Relaxed surfaces of Mg8Ga8F48NO3Rb4KBaH4 (P1)

Miller indices refer to the conventional cell with roughly a = 10.3 Å, b = 10.3 Å, c = 10.2 Å, alpha = 90.0°, beta = 90.0°, gamma = 90.4°. A slab's termination, or an adsorbate's site, needn't be the most stable one. Unless it was free, the lattice is the bulk crystal's, which may come from another functional.

A (1-11) slab (2 Ba, 96 F, 16 Ga, 8 H, 2 K, 16 Mg, 2 N, 6 O and 8 Rb atoms), relaxed in r2SCAN with the first 61 atoms held:
156
Lattice="14.463 0 0 7.1683 12.5596 0 0 0 27.712" pbc="T T F"
F 12.939 5.983 11.646
F 11.594 8.325 11.649
O 15.475 8.91 11.558
F 13.897 12.251 11.644
F 8.103 2.031 11.696
F 15.309 1.997 11.666
F 5.862 6.051 11.671
F 19.011 8.356 11.672
F 9.39 12.232 11.673
F 16.622 12.283 11.717
Rb 4.284 2.66 11.856
K 13.267 3.486 12.642
Ga 0.864 0.445 12.702
Ga 4.486 6.793 12.728
Ga 11.646 6.786 12.709
O 8.473 9.095 12.693
Ga 8.091 0.491 12.755
Rb 8.009 4.482 13.091
Rb 11.652 10.81 13.122
H 9.065 8.532 13.217
H 8.272 9.877 13.231
Rb 18.666 11.085 13.394
F 6.715 1.283 13.742
F 4.494 5.196 13.722
F 13.99 1.188 13.792
F 2.253 1.264 13.796
F 11.621 5.256 13.804
F 10.308 7.519 13.829
F 13.005 7.605 13.807
F 17.63 7.605 13.758
F 8.007 11.488 13.811
F 15.282 11.5 13.776
F 9.423 1.3 13.883
F 5.832 7.509 13.897
F 4.447 1.019 15.234
F 5.984 3.453 15.237
F 11.645 1.029 15.274
F 3.091 3.34 15.276
F 10.275 3.378 15.33
F 13.174 3.422 15.273
F 15.266 7.295 15.31
F 6.688 9.599 15.294
F 13.901 9.635 15.259
F 9.52 9.741 15.32
F 16.807 9.777 15.326
F 8.046 7.243 15.37
Mg 4.584 4.698 15.637
Mg 17.179 7.922 15.644
Ga 2.727 1.509 15.66
Mg 13.499 1.471 15.7
Mg 6.328 1.586 15.662
Ga 9.899 1.563 15.721
Mg 11.687 4.674 15.699
Ga 6.292 7.832 15.717
Ga 13.494 7.889 15.652
Mg 8.023 10.968 15.742
Mg 15.318 10.982 15.669
Mg 9.872 7.876 15.753
F 15.401 2.095 16.015
F 13.117 6.035 16
F 17.595 6.005 16.002
F 16.057 5.38 8.21
F 11.936 11.918 8.531
F 14.004 1.261 9.233
F 4.335 5.265 9.176
F 11.66 5.326 9.206
F 2.287 1.298 9.285
F 9.414 1.318 9.327
F 10.262 7.531 9.29
F 17.453 7.549 9.299
F 5.843 7.637 9.317
F 13.086 7.611 9.26
F 7.888 11.469 9.254
F 15.012 11.589 9.289
F 6.552 1.304 9.399
F 9.338 4.033 9.475
F 18.903 12.435 9.504
Ga 9.97 5.716 9.749
Ga 17.019 5.725 9.691
F 8.133 6.275 9.705
Mg 8.001 2.514 9.83
Mg 15.431 2.596 9.806
F 14.026 3.951 9.823
Mg 6.077 5.728 9.804
Mg 13.591 5.83 9.795
Mg 18.775 8.811 9.835
Mg 11.768 8.858 9.802
F 10.283 10.169 9.762
F 20.2 10.269 9.764
Mg 16.868 12.047 9.815
Ga 13.267 12.103 9.842
Ga 20.685 12.146 9.758
Mg 10.175 12.169 9.753
F 17.449 10.207 9.874
H 12.259 2.952 9.998
F 6.741 3.958 10.026
H 10.957 2.184 10.224
Ba 8.014 8.936 10.198
F 2.275 3.939 10.296
F 12.993 10.251 10.26
F 15.34 6.439 10.443
N 15.393 8.658 10.508
O 11.668 2.639 10.696
F 4.527 0.111 10.821
F 17.71 6.044 11.467
F 10.173 5.969 11.566
F 21.038 12.177 11.57
F 8.169 2.155 16.022
F 21.022 12.192 16.026
F 10.194 5.916 16.084
F 11.724 8.268 16.062
F 19.027 8.387 16.119
F 9.423 12.302 16.052
F 13.907 12.275 16.09
F 16.703 12.347 16.06
F 5.914 6.05 16.157
N 8.529 4.747 16.507
Ba 15.441 4.728 16.665
H 12.452 11.393 16.837
H 10.94 11.27 16.948
O 11.751 11.098 17.445
F 3.146 1.787 17.467
F 10.285 1.907 17.545
F 5.864 1.988 17.527
F 11.71 4.052 17.546
F 4.241 4.19 17.498
F 16.657 7.973 17.545
F 6.776 8.145 17.536
F 13.984 8.108 17.461
F 15.469 10.43 17.546
F 13.342 2.076 17.577
O 8.504 4.607 17.576
F 9.4 7.989 17.704
F 7.923 10.508 17.69
Rb 18.532 10.944 17.866
Ga 11.824 2.421 18.585
Ga 4.6 2.763 18.738
Ga 8.171 8.973 18.678
Ga 15.501 8.916 18.756
K 13.947 12.329 18.926
Rb 4.712 6.527 19.1
F 11.852 0.715 19.196
O 15.679 4.928 19.2
Rb 11.901 8.438 19.228
Rb 2.238 0.108 19.457
F 5.787 3.882 19.549
H 16.375 4.381 19.626
H 15.561 5.816 19.613
F 16.983 9.556 19.607
F 14.14 9.821 19.635
F 4.722 1.171 19.678
F 3.071 3.218 19.697
F 15.199 7.38 19.732
F 9.465 9.788 19.673
F 7.167 8.341 19.99
F 11.669 3.331 20.073

A (1-11) slab (2 Ba, 96 F, 16 Ga, 8 H, 2 K, 16 Mg, 2 N, 6 O and 8 Rb atoms), relaxed in r2SCAN with the first 90 atoms held:
156
Lattice="14.463 0 0 7.1683 12.5596 0 0 0 31.188" pbc="T T F"
F 18.928 9.432 12.83
F 20.465 11.866 12.832
F 8.115 3.148 12.906
F 6.75 5.488 12.855
F 14 5.452 12.89
F 9.656 5.63 12.922
F 16.832 5.594 12.916
F 11.662 9.442 12.87
F 10.292 11.791 12.926
F 13.191 11.834 12.869
F 17.571 11.752 12.872
F 15.358 3.096 12.966
Mg 11.896 0.551 13.233
Ga 6.343 3.742 13.248
Mg 10.028 3.775 13.24
Mg 4.536 0.527 13.295
Mg 2.721 3.729 13.349
Ga 13.604 3.685 13.313
Mg 8.167 6.835 13.265
Mg 15.335 6.821 13.337
Mg 13.517 9.884 13.296
Ga 17.207 9.922 13.256
Mg 6.345 9.998 13.258
Ga 9.917 9.975 13.317
F 5.966 1.888 13.596
F 10.444 1.858 13.598
F 15.419 10.507 13.611
Ba 8.227 0.571 13.725
F 4.594 4.061 13.717
F 6.75 8.127 13.653
F 9.551 8.195 13.739
F 16.647 8.234 13.704
F 8.193 10.544 13.726
F 3.061 1.773 13.803
F 13.209 1.909 13.788
F 11.871 4.231 13.788
F 13.893 8.061 13.815
H 4.991 7.183 13.883
N 1.329 0.73 14.024
H 3.679 6.415 14.142
O 4.453 6.788 14.582
O 1.173 0.616 15.087
F 6.845 3.878 15.123
F 10.477 10.271 15.129
F 17.564 10.29 15.131
F 11.755 0.031 15.178
F 4.709 0.062 15.201
F 9.551 3.938 15.202
F 2.32 3.989 15.246
F 14.058 3.957 15.173
F 8.175 6.263 15.196
F 15.432 6.297 15.225
F 20.268 10.248 15.175
F 13.191 10.316 15.2
Rb 11.614 6.926 15.385
O 8.634 0.801 16.222
Ga 8.194 4.711 16.232
K 6.134 7.752 16.171
Ga 18.975 11.051 16.238
Ga 15.42 4.757 16.284
Ga 11.816 11.059 16.257
Rb 15.338 8.747 16.62
H 9.226 0.238 16.746
Rb 11.813 2.516 16.652
H 8.433 1.583 16.76
Rb 4.364 2.791 16.923
F 8.168 3.194 17.34
F 15.443 3.206 17.305
F 6.856 5.454 17.321
F 9.583 5.529 17.325
F 14.045 5.549 17.271
F 11.823 9.461 17.251
F 18.95 9.522 17.333
F 10.496 11.871 17.287
F 20.334 11.87 17.336
F 16.752 5.565 17.412
F 13.162 11.775 17.426
F 17.638 11.785 17.358
F 6.849 1.305 18.823
F 14.062 1.341 18.788
F 9.682 1.447 18.85
F 4.511 5.295 18.803
F 11.777 5.285 18.763
F 10.42 7.605 18.805
F 6.04 7.687 18.802
F 13.314 7.719 18.766
F 8.132 11.561 18.839
F 2.505 1.483 18.856
F 17.604 7.644 18.859
F 15.375 11.509 18.899
H 11.598 9.196 7.836
H 12.858 8.846 8.681
O 11.995 9.324 8.7
F 3.969 3.547 9.051
F 14.08 7.937 9.229
F 15.158 10.461 9.335
F 5.814 1.618 9.407
F 16.774 8.111 9.377
Rb 16.659 5.499 9.919
K 12.932 11.606 9.9
Ga 15.372 8.892 10.233
Ga 4.643 2.578 10.386
Rb 12.217 7.292 11.109
F 4.405 1.036 11.416
F 5.978 3.457 11.411
F 13.911 9.56 11.415
F 3.302 3.343 11.494
F 15.265 7.382 11.466
F 16.652 9.746 11.482
F 9.306 9.514 11.643
F 12.834 3.31 11.682
Mg 11.883 8.968 19.039
Mg 10.075 12.132 19.043
Ga 20.801 12.122 19.041
Mg 15.466 2.781 19.1
Mg 6.381 5.731 19.135
Mg 13.676 5.802 19.091
Mg 8.258 2.668 19.239
Ga 10.057 5.77 19.204
Ga 17.203 5.853 19.234
Mg 18.986 8.939 19.221
Ga 13.624 12.057 19.226
F 8.236 6.341 19.344
Mg 17.212 12.177 19.288
F 4.66 0.082 19.687
F 2.424 4.028 19.7
F 14.12 4.001 19.7
F 9.556 4.067 19.685
F 15.472 6.316 19.702
F 10.333 10.223 19.698
F 13.08 10.324 19.699
F 6.091 10.356 19.677
F 12.043 0.024 19.786
F 6.813 3.944 19.789
F 17.747 10.334 19.83
Ba 8.196 8.725 20.108
F 10.185 6.321 20.987
Rb 4.79 2.639 21.127
F 17.778 6.135 21.108
F 6.416 6.429 21.052
F 19.138 8.335 21.118
F 13.972 12.361 21.116
F 8.486 2.171 21.174
F 16.655 12.406 21.188
N 16.932 10.309 21.762
Ga 4.849 6.672 22.016
Ga 8.034 0.689 22.183
Rb 8.18 4.624 22.289
O 17.759 10.318 22.471
F 5.046 4.999 22.695
O 7.503 8.846 22.772
F 6.794 1.768 22.979
H 6.647 8.468 23.08
F 5.266 7.597 23.506
H 7.956 9.126 23.57
F 15.773 12.33 23.581

A (1-10) slab (2 Ba, 96 F, 16 Ga, 8 H, 2 K, 16 Mg, 2 N, 6 O and 8 Rb atoms), relaxed in r2SCAN with the first 62 atoms held:
156
Lattice="10.1754 0 0 0.0079 14.5243 0 0 0 30.4954" pbc="T T F"
F 4.295 7.273 12.843
Mg 4.972 1.755 12.95
F 1.934 3.561 12.91
Mg 4.975 5.481 12.941
F 1.942 10.913 12.929
F 4.27 14.501 12.933
F 8.283 0.068 12.99
F 5.672 3.615 13.002
F 8.268 7.167 12.986
Mg 5.051 9.063 12.963
F 5.745 10.891 12.984
Mg 5.037 12.713 12.961
Rb 1.329 7.472 13.093
Rb 1.177 14.375 13.354
O 8.448 10.886 13.78
H 7.501 10.957 13.96
F 3.688 4.982 14.339
F 6.365 1.33 14.393
F 3.716 2.232 14.405
Ba 7.829 3.614 14.393
F 6.38 5.9 14.361
F 6.356 8.609 14.405
F 3.761 9.529 14.368
F 3.769 12.257 14.414
F 6.34 13.166 14.423
H 8.887 10.951 14.636
Ga 2.491 3.618 14.748
Ga 7.583 7.302 14.802
Ga 2.549 10.882 14.754
Ga 7.598 14.454 14.801
F 1.21 2.285 15.13
F 1.195 4.939 15.118
F 1.3 9.535 15.135
F 8.816 1.333 15.243
F 8.955 8.456 15.21
F 1.296 12.208 15.157
F 8.941 13.275 15.214
F 8.806 5.888 15.253
Mg 0.017 9.109 16.55
F 9.427 10.899 16.533
Mg 0.047 1.749 16.64
F 3.094 3.608 16.57
F 9.408 3.599 16.58
Mg 0.015 5.428 16.617
F 0.841 7.246 16.583
F 6.967 7.303 16.631
F 3.185 10.875 16.578
Mg 0.05 12.711 16.587
F 0.837 14.507 16.563
F 6.944 14.48 16.626
Rb 3.808 0.145 16.769
O 3.387 7.192 16.83
Rb 6.212 10.755 16.931
N 2.612 7.213 17.582
F 8.881 1.258 18.026
F 1.32 5.016 18.008
F 8.895 5.966 18.019
F 8.909 8.582 17.998
F 1.335 9.479 17.968
F 1.286 12.197 18.024
F 8.898 13.17 18.01
F 1.283 2.297 18.051
F 1.975 8.798 8.466
F 0.074 6.964 8.711
F 9.833 3.439 8.845
F 0.353 14.39 8.79
F 9.792 10.813 9.022
O 5.082 12.676 9.184
F 3.043 3.687 9.297
Mg 0.308 8.871 9.273
F 3.088 11.157 9.33
F 6.994 0.108 9.395
Mg 0.111 1.657 9.427
Mg 10.147 5.259 9.414
F 6.854 7.057 9.4
Mg 0.011 12.623 9.49
N 4.045 12.858 9.468
Rb 4.032 7.471 9.63
Rb 5.899 3.543 9.93
F 8.958 8.384 10.589
F 8.941 1.291 10.709
F 1.361 2.154 10.72
F 8.772 5.668 10.672
F 8.834 13.148 10.704
F 1.259 4.989 10.758
F 1.3 12.317 10.815
F 1.203 9.541 10.902
Ga 7.55 0.003 11.126
Ga 2.556 3.61 11.073
Ga 7.583 7.162 11.077
Ga 2.504 10.867 11.123
K 7.884 10.737 11.323
F 3.865 2.327 11.45
F 3.791 4.998 11.446
F 3.785 9.557 11.461
F 3.791 12.223 11.514
H 9.024 2.717 11.591
H 8.96 4.298 11.582
F 6.399 5.809 11.633
F 6.425 8.563 11.571
F 6.391 13.149 11.582
F 6.451 1.412 11.661
O 9.028 3.511 12.147
Ga 2.533 3.644 18.421
Ga 7.632 7.278 18.425
Ga 2.525 10.873 18.393
Ga 7.634 14.457 18.446
F 3.816 2.362 18.816
F 3.868 9.606 18.789
F 6.281 13.212 18.784
F 6.485 8.665 18.949
H 8.928 10.043 18.945
H 9.032 11.597 18.858
F 3.746 12.202 18.903
F 3.689 5.021 18.971
F 6.468 5.97 19.019
F 6.57 1.293 19.209
K 8.246 3.532 19.413
O 8.832 10.861 19.46
F 1.754 10.652 20.143
F 1.649 3.636 20.182
F 8.484 7.288 20.227
F 8.383 14.12 20.228
F 4.276 0.121 20.266
F 4.421 7.395 20.346
Mg 5.099 9.223 20.348
Mg 4.985 12.846 20.34
Mg 4.97 1.944 20.409
F 5.757 3.734 20.392
Mg 5.044 5.543 20.387
F 5.833 11.056 20.477
Rb 1.779 7.749 21.139
Rb 1.411 0.483 21.4
F 8.739 1.792 21.54
F 3.515 2.55 21.602
F 3.689 9.833 21.63
F 6.428 13.371 21.648
Ga 7.615 0.384 21.772
F 3.599 5.182 21.793
F 6.437 6.154 21.834
F 6.512 8.79 21.751
F 3.508 12.448 21.753
Ga 2.265 3.937 21.916
Ga 7.754 7.419 21.907
Ga 2.283 11.105 21.87
Ba 8.305 11.379 21.912
F 6.143 1.412 21.964
F 0.813 12.26 21.972
F 1.004 5.338 22.147
F 8.898 8.677 22.545
H 9.757 5.732 22.585
H 8.294 5.162 22.849
O 8.803 5.98 22.795
F 1.486 9.966 22.986
F 8.546 13.9 22.959
F 1.427 2.894 23.075

A (-111) slab (2 Ba, 96 F, 16 Ga, 8 H, 2 K, 16 Mg, 2 N, 6 O and 8 Rb atoms), relaxed in r2SCAN with the first 78 atoms held:
156
Lattice="14.4787 0 0 7.2029 12.5706 0 0 0 30.1844" pbc="T T F"
F 1.234 0.733 12.183
F 8.488 0.739 12.248
F 12.026 6.951 12.239
F 7.615 7.064 12.25
F 6.28 9.357 12.229
F 4.071 0.746 12.341
F 11.317 0.801 12.303
F 9.963 3.106 12.318
F 4.834 6.971 12.277
F 2.718 3.084 12.365
F 14.871 7.095 12.417
F 13.516 9.432 12.403
Ga 11.712 2.587 12.72
Mg 15.286 2.556 12.72
Mg 13.448 5.709 12.709
Mg 11.626 8.775 12.666
Ga 8.04 8.85 12.683
Mg 9.764 12.003 12.659
Mg 17.118 12.068 12.708
Ga 4.456 2.529 12.755
Mg 8.114 2.617 12.755
Mg 6.305 5.685 12.801
Ga 15.267 8.877 12.752
Mg 18.928 8.862 12.762
K 17.121 5.713 13.015
F 8.405 10.638 13.047
F 13.437 2.023 13.111
F 6.233 2.057 13.141
F 4.909 4.309 13.147
F 14.848 4.415 13.141
F 9.77 8.251 13.118
F 17.041 8.39 13.148
F 11.16 10.654 13.115
F 15.75 10.666 13.139
F 12.052 4.374 13.153
F 7.779 4.498 13.193
F 18.615 10.782 13.214
H 6.684 0.554 13.877
H 14.655 11.765 13.872
O 13.896 12.232 14.257
F 7.552 8.557 14.516
F 4.01 2.22 14.612
F 8.517 2.257 14.644
F 11.245 2.308 14.574
F 12.091 8.554 14.65
F 14.78 8.654 14.626
F 9.828 12.524 14.631
F 17.146 12.511 14.628
F 15.706 2.275 14.653
F 13.401 6.207 14.656
F 6.189 6.252 14.667
F 19.352 8.633 14.653
O 20.309 11.702 14.897
H 15.559 4.903 14.957
Rb 9.69 5.793 15.095
N 19.374 11.184 15.057
O 16.351 5.28 15.36
Ba 11.977 11.128 15.502
Ga 2.546 1.529 15.69
Ga 9.871 1.505 15.672
Ga 13.451 7.723 15.695
Ga 6.23 7.822 15.699
H 16.196 5.266 16.313
Rb 13.257 3.336 16.622
Rb 6.08 3.774 16.582
F 11.273 0.771 16.688
F 9.928 3.089 16.678
F 7.592 7.043 16.709
F 6.221 9.384 16.708
Rb 16.86 9.608 16.704
F 1.191 0.745 16.819
F 3.888 0.673 16.769
F 8.559 0.69 16.787
F 2.727 2.968 16.82
F 12.059 6.947 16.799
F 4.869 7.048 16.805
F 14.778 7.131 16.813
F 13.386 9.309 16.767
H 7.704 6.362 8.215
O 7.403 7.278 8.344
H 8.154 7.905 8.294
F 9.306 9.125 8.414
F 12.809 2.96 8.484
F 7.615 4.615 8.726
F 6.053 2.174 8.768
F 15.171 4.301 8.761
F 18.608 10.45 8.768
F 15.852 10.768 8.761
F 11.336 10.915 8.829
F 4.84 4.629 8.923
F 17.187 8.19 8.891
Rb 2.883 2.55 9.082
Rb 11.519 0.568 9.282
Ba 4.999 7.205 9.436
Ga 6.321 3.71 9.693
Ga 17.112 9.867 9.697
Ga 13.775 3.745 9.751
Ga 10.098 9.987 9.763
Rb 13.697 12.084 9.788
Rb 9.541 5.534 10.655
F 14.891 2.756 10.808
F 13.445 5.214 10.766
F 11.259 9.01 10.771
F 9.719 11.464 10.765
F 12.217 2.926 10.929
F 7.623 3.013 10.882
F 6.291 5.251 10.899
F 8.643 9.075 10.893
F 18.408 9.059 10.944
F 17.26 11.383 10.911
F 4.919 2.894 10.969
F 15.736 9.182 10.962
F 6.33 0.944 18.342
F 12.061 11.074 18.295
F 15.695 4.915 18.357
F 4.046 5.002 18.389
Ga 8.085 0.505 18.546
F 13.499 0.967 18.507
Mg 9.83 3.534 18.547
F 8.515 4.946 18.498
F 11.212 4.996 18.531
F 19.269 11.191 18.544
Ga 0.82 0.506 18.587
Mg 11.583 0.482 18.557
Mg 15.225 6.737 18.639
Ga 4.474 6.762 18.579
Mg 7.987 6.791 18.573
Ga 11.714 6.777 18.61
Mg 13.493 9.82 18.627
Mg 6.181 9.872 18.56
F 14.81 11.272 18.613
Mg 2.61 3.575 18.715
F 17.163 7.208 18.728
Mg 4.438 0.442 18.79
F 9.931 7.23 18.815
F 7.462 11.332 18.958
F 8.44 2.235 19.106
F 4.056 2.307 19.071
F 11.187 2.296 19.074
F 19.33 8.497 19.118
F 14.832 8.564 19.14
F 9.691 12.477 19.072
F 16.953 12.551 19.146
F 15.672 2.18 19.198
F 6.167 6.263 19.163
F 13.364 6.251 19.207
F 12.088 8.505 19.229
F 7.552 8.594 19.184
K 10.402 10.401 20.401
F 11.926 12.445 20.584
F 2.759 4.025 20.652
H 8.012 8.79 20.825
N 3.57 2.495 21.292
O 8.506 8.982 21.645
O 4.517 2.792 21.777
H 7.925 8.741 22.368
